Relaxed structures from a DFT study of one Re atom on free-standing monolayer h-BN with a six-atom hole (one ring)

They can include metastable forms and reference structures, such as a clean host or a free molecule. Learned potentials proposed many of the starting structures, and made any amorphous part.

A slab (33 B, 33 N and 1 Re atoms, net moment 1 μB), relaxed in r2SCAN+rVV10:
67
Lattice="14.9964 0 0 -7.4982 12.9873 0 0 0 14" pbc="T T F"
N 3.782 0.725 7.019
N 6.253 0.721 7.014
N 8.728 0.716 6.998
N 11.203 0.693 6.981
B 2.529 1.397 7.015
B 7.486 1.447 7.006
B 9.939 1.45 6.99
B 5.016 1.451 7.017
B 12.176 1.602 6.983
N -0.003 2.741 7.001
N 2.493 2.831 7.014
N 5 2.889 7.016
N 7.49 2.894 7.006
N 9.98 2.894 6.992
N 12.495 2.9 6.988
B -1.165 3.539 6.998
B 1.2 3.511 7.008
B 3.735 3.587 7.014
B 6.239 3.621 7.011
B 8.726 3.626 7
B 11.211 3.643 6.993
N -1.247 5.01 7.003
N 1.235 4.995 7.008
N 3.738 5.034 7.011
N 6.241 5.063 7.008
N 8.737 5.067 7.001
N 11.236 5.063 6.999
B 0.001 5.739 7.007
B 2.477 5.742 7.009
B -2.487 5.762 7.003
B 4.982 5.777 7.007
B 7.484 5.793 7.004
B 9.983 5.795 7.001
N -2.512 7.213 7.008
N -0.01 7.192 7.009
N 2.488 7.196 7.006
N 4.992 7.223 7.002
N 7.49 7.239 7.002
N 9.985 7.236 7.004
B -1.254 7.926 7.01
B 1.239 7.918 7.006
B 3.737 7.945 7.001
B -3.762 7.961 7.007
B 6.236 7.961 7
B 8.736 7.961 7.003
N -3.78 9.416 7.01
N -1.265 9.372 7.012
N 1.236 9.364 7.004
N 3.747 9.387 6.995
N 6.251 9.416 6.996
N 8.735 9.419 7.003
B -2.512 10.105 7.012
B -0.009 10.087 7.008
B 2.492 10.088 6.997
B 7.491 10.092 7
B -5.032 10.184 7.007
B 4.997 10.182 6.991
N -2.516 11.546 7.015
N -0.011 11.535 7.007
N 2.489 11.532 6.992
N -5.074 11.639 7.008
N 5.035 11.588 6.984
B 1.245 12.246 6.999
B 3.792 12.194 6.985
B -3.771 12.274 7.015
B -1.259 12.261 7.013
Re -6.687 12.971 7.002

A slab (33 B, 33 N and 1 Re atoms, net moment 1 μB), relaxed in r2SCAN+rVV10:
67
Lattice="14.9964 0 0 -7.4982 12.9873 0 0 0 14" pbc="T T F"
N 3.78 0.687 7.009
N 6.255 0.71 7.004
N 8.73 0.715 7
N 11.201 0.719 6.995
B 5.045 1.444 7.007
B 7.497 1.441 7.002
B 9.967 1.445 6.996
B 12.454 1.391 6.992
B 2.808 1.596 7.009
N -0.01 2.735 7.003
N 12.49 2.825 6.991
N 2.488 2.894 7.009
N 5.003 2.888 7.007
N 7.493 2.888 7
N 9.983 2.883 6.994
B -1.213 3.505 6.996
B 1.151 3.534 7.006
B 3.772 3.637 7.008
B 6.257 3.62 7.003
B 8.744 3.615 6.997
B 11.248 3.581 6.992
N -1.248 4.989 6.997
N 1.234 5.004 7.005
N 11.245 5.028 6.993
N 3.748 5.057 7.007
N 6.246 5.061 7.002
N 8.742 5.057 6.996
B -2.49 5.736 6.995
B -0.014 5.733 7.001
B 2.474 5.756 7.006
B 5 5.789 7.004
B 7.499 5.787 6.998
B 10.001 5.771 6.994
N -2.502 7.19 6.996
N -0.003 7.186 7.002
N 2.499 7.207 7.005
N 4.998 7.23 7.004
N 7.493 7.233 6.997
N 9.991 7.217 6.994
B -3.75 7.939 6.996
B -1.253 7.912 7
B 1.241 7.92 7.004
B 3.748 7.955 7.005
B 6.247 7.956 7
B 8.747 7.955 6.995
N -3.761 9.381 6.998
N -1.25 9.358 7.001
N 1.252 9.366 7.004
N 3.767 9.41 7.005
N 6.248 9.413 6.999
N 8.732 9.41 6.994
B -2.506 10.082 7.001
B -0.004 10.081 7.003
B 2.499 10.099 7.004
B 7.492 10.086 6.995
B -5.011 10.176 6.998
B 5.019 10.178 7.003
N -2.503 11.526 7.004
N -0.002 11.529 7.003
N 2.503 11.54 7.003
N -5.049 11.582 7.004
N 5.06 11.633 7.004
B -3.805 12.188 7.005
B -1.259 12.24 7.004
B 1.246 12.255 7.002
B 3.758 12.268 7.001
Re 6.674 12.965 7.005

A slab (33 B and 33 N atoms), relaxed in r2SCAN+rVV10:
66
Lattice="14.9964 0 0 -7.4982 12.9873 0 0 0 14" pbc="T T F"
N 3.74 0.695 6.967
N 6.23 0.716 6.969
N 8.716 0.716 6.982
N 11.205 0.695 6.998
B 5.008 1.442 6.967
B 7.473 1.438 6.978
B 9.938 1.442 6.996
B 2.761 1.608 6.972
B 12.184 1.608 7.014
N -0.025 2.837 7.006
N 2.461 2.912 6.975
N 4.977 2.887 6.97
N 7.473 2.885 6.987
N 9.969 2.887 7.011
N 12.485 2.911 7.029
B -1.179 3.592 7.02
B 1.128 3.592 6.993
B 3.741 3.636 6.975
B 6.229 3.61 6.983
B 8.717 3.61 7.005
B 11.205 3.636 7.025
N 6.223 5.049 6.995
N 8.723 5.049 7.018
N -1.27 5.054 7.022
N 1.22 5.054 6.995
N 3.723 5.057 6.982
N 11.223 5.057 7.031
B -2.506 5.775 7.028
B -0.025 5.777 7.008
B 2.456 5.775 6.988
B 4.97 5.773 6.991
B 7.473 5.764 7.012
B 9.975 5.773 7.029
N -2.522 7.216 7.024
N -0.025 7.219 7.003
N 2.471 7.215 6.989
N 4.966 7.21 6.997
N 7.473 7.21 7.021
N 9.98 7.21 7.033
B -3.762 7.949 7.026
B -1.27 7.938 7.009
B 1.219 7.938 6.992
B 3.711 7.949 6.992
B 6.206 7.905 7.01
B 8.74 7.905 7.03
N -3.768 9.38 7.015
N -1.271 9.376 6.996
N 1.22 9.376 6.985
N 3.718 9.38 6.991
N 6.193 9.376 7.011
N 8.752 9.377 7.031
B 7.473 9.768 7.021
B -2.519 10.097 6.997
B -0.025 10.094 6.985
B 2.469 10.097 6.985
B -4.988 10.191 7.014
B 4.937 10.19 7
N -2.523 11.537 6.981
N -0.025 11.539 6.976
N 2.472 11.537 6.983
N -5.065 11.567 6.997
N 5.015 11.567 7.001
B -3.835 12.188 6.981
B -1.281 12.246 6.974
B 1.23 12.246 6.979
B 3.784 12.188 6.993
